Relaxed surfaces of ZnHf7Y8N16 (R-3m)

Miller indices refer to the conventional cell with roughly a = 6.7 Å, c = 32.6 Å. A slab's termination, or an adsorbate's site, needn't be the most stable one. Unless it was free, the lattice is the bulk crystal's, which may come from another functional.

A (10-14) slab (21 Hf, 48 N, 24 Y and 3 Zn atoms), relaxed in r2SCAN with the first 32 atoms held:
96
Lattice="6.6155 0 0 0 13.278 0 0 0 27.1818" pbc="T T F"
N 1.765 4.999 12.345
N 4.851 4.999 12.345
N 1.717 11.699 12.336
N 4.898 11.699 12.336
Hf 3.308 0.001 12.417
Y 0 0.051 12.402
Y 0 3.343 12.421
Hf 3.308 3.343 12.421
Y 0 6.635 12.441
Hf 3.308 6.685 12.426
Y 0 9.982 12.421
Zn 3.308 9.982 12.421
N 1.765 1.687 12.497
N 4.851 1.687 12.497
N 1.717 8.265 12.506
N 4.898 8.265 12.506
N 3.308 0.113 14.693
N 3.308 3.224 14.683
N 3.308 6.757 14.69
Hf 1.668 8.319 14.748
Hf 4.947 8.319 14.748
N 0 0.132 14.769
Hf 1.639 1.663 14.78
Hf 4.976 1.663 14.78
N 0 3.225 14.839
Y 1.654 4.991 14.764
Y 4.962 4.991 14.764
N 0 6.758 14.846
N 3.308 9.85 14.76
N 0 9.869 14.835
Y 1.654 11.63 14.764
Y 4.962 11.63 14.764
Y 3.308 0.026 7.726
N 1.515 1.671 7.707
N 5.1 1.671 7.707
Y 3.308 3.316 7.708
Y 3.308 6.647 7.698
N 1.578 8.433 7.725
N 5.038 8.433 7.725
Y 3.308 9.996 7.66
N 1.53 11.665 7.801
N 5.085 11.665 7.801
Hf 0 0.047 7.898
Hf 0 3.413 7.893
N 1.62 4.903 7.851
N 4.996 4.903 7.851
Hf 0 10.02 7.903
Zn 0 6.965 7.962
N 0 3.463 9.973
Hf 1.663 5.032 10.049
Hf 4.953 5.032 10.049
N 0 10.091 9.987
N 3.308 10.123 9.999
N 0 13.211 9.976
Y 1.678 1.695 10.107
Y 4.938 1.695 10.107
N 3.308 3.461 10.111
N 0 6.566 10.092
N 3.308 6.572 10.057
Y 1.677 8.332 10.113
Y 4.938 8.332 10.113
Hf 1.705 11.65 10.111
Hf 4.911 11.65 10.111
N 3.308 13.201 10.089
Y 3.308 0.029 17.066
Zn 0 0.06 17.072
N 1.575 1.696 17.08
N 5.041 1.696 17.08
Hf 0 3.275 17.079
Y 3.308 3.328 17.072
Hf 0 6.673 17.1
Y 3.308 6.67 17.076
N 1.542 8.302 17.103
N 5.074 8.302 17.103
Hf 0 9.92 17.091
Y 3.308 9.906 17.104
N 1.551 4.982 17.203
N 5.064 4.982 17.203
N 1.583 11.571 17.209
N 5.033 11.571 17.209
Hf 1.649 4.973 19.287
Hf 4.966 4.973 19.287
Hf 1.629 11.631 19.273
Hf 4.986 11.631 19.273
Y 1.638 1.638 19.435
Y 4.977 1.638 19.435
N 0 3.433 19.376
N 0 6.514 19.401
N 0 10.07 19.379
N 3.308 13.147 19.432
N 3.308 3.441 19.462
N 3.308 6.497 19.492
Y 1.651 8.295 19.481
Y 4.965 8.295 19.481
N 3.308 10.099 19.489
N 0 13.137 19.517

A (10-17) slab (21 Hf, 48 N, 24 Y and 3 Zn atoms), relaxed in r2SCAN with the first 37 atoms held:
96
Lattice="6.6155 0 0 -3.3077 17.2238 0 0 0 25.7353" pbc="T T F"
N 0 14.781 10.86
Y 0 4.447 11.263
Zn 3.308 4.447 11.263
Y -1.654 13.059 11.263
Y 1.654 13.059 11.263
N 3.308 11.336 11.665
N 1.717 2.817 11.812
N 4.898 2.817 11.812
N 0 11.38 11.815
Y 0 1.231 12.192
Hf 3.308 1.276 12.164
Hf -1.639 9.861 12.183
Hf 1.639 9.861 12.183
N 3.308 8.345 12.521
N -1.543 16.855 12.545
N 1.543 16.855 12.545
N 0 8.384 12.589
Y 1.654 6.67 13.069
Y 4.962 6.67 13.069
Hf 0 15.282 13.069
Y 3.308 15.282 13.069
N 3.308 4.956 13.549
N 0 4.995 13.616
N -1.543 13.709 13.593
N 1.543 13.709 13.593
Y 3.308 12.109 13.946
Hf 1.668 3.479 13.954
Hf 4.947 3.479 13.954
Hf 0 12.064 13.974
N 3.308 1.96 14.323
N -1.591 10.523 14.326
N 1.591 10.523 14.326
N 0 2.004 14.473
Y 1.654 0.281 14.875
Y 4.962 0.281 14.875
Zn 0 8.893 14.875
Y 3.308 8.893 14.875
Y 1.673 8.451 7.604
Y 4.942 8.451 7.604
Y 0 16.979 7.644
Zn 3.308 17.118 7.851
N 0 6.867 8.122
N 3.308 6.904 8.225
N -1.686 15.571 8.245
N 1.686 15.571 8.244
Y 0 13.949 8.564
Hf 3.308 14.115 8.712
Hf 1.682 5.459 8.767
Hf 4.933 5.459 8.767
N 0 3.979 9.005
N 3.308 3.977 9.007
N -1.806 12.473 9
N 1.806 12.473 9
Y 1.656 2.297 9.391
Y 4.96 2.297 9.391
Y 0 10.854 9.398
Hf 3.308 10.935 9.449
N 3.308 0.527 9.886
N -1.757 9.272 9.914
N 1.757 9.272 9.914
N 0 0.518 9.992
Y 0 7.74 10.34
Hf 3.308 7.754 10.353
Hf -1.649 16.302 10.368
Hf 1.649 16.302 10.368
N 1.708 6.09 10.729
N 4.907 6.089 10.729
N 3.308 14.741 10.701
N 0 15.802 15.301
N 1.612 7.247 15.42
N 5.003 7.247 15.42
N 3.308 15.833 15.423
Hf 0 5.647 15.915
Hf -1.646 14.283 15.934
Hf 1.646 14.283 15.933
Y 3.308 5.628 16.005
N 1.524 4.021 16.114
N 5.091 4.021 16.114
N 0 12.761 16.077
N 3.308 12.805 16.159
Hf 0 2.463 16.54
Y 3.308 2.496 16.695
Y -1.638 11.096 16.702
Y 1.638 11.096 16.702
N 1.536 1.029 17.102
N 5.079 1.029 17.102
N 3.308 9.575 17.051
N 0 9.542 17.193
Hf 1.616 7.892 17.436
Hf 4.999 7.892 17.436
Hf 3.308 16.462 17.446
N 0 6.637 17.7
N -1.736 15.216 17.734
N 1.736 15.216 17.734
Y 0 16.522 17.726
N 3.308 6.835 17.872
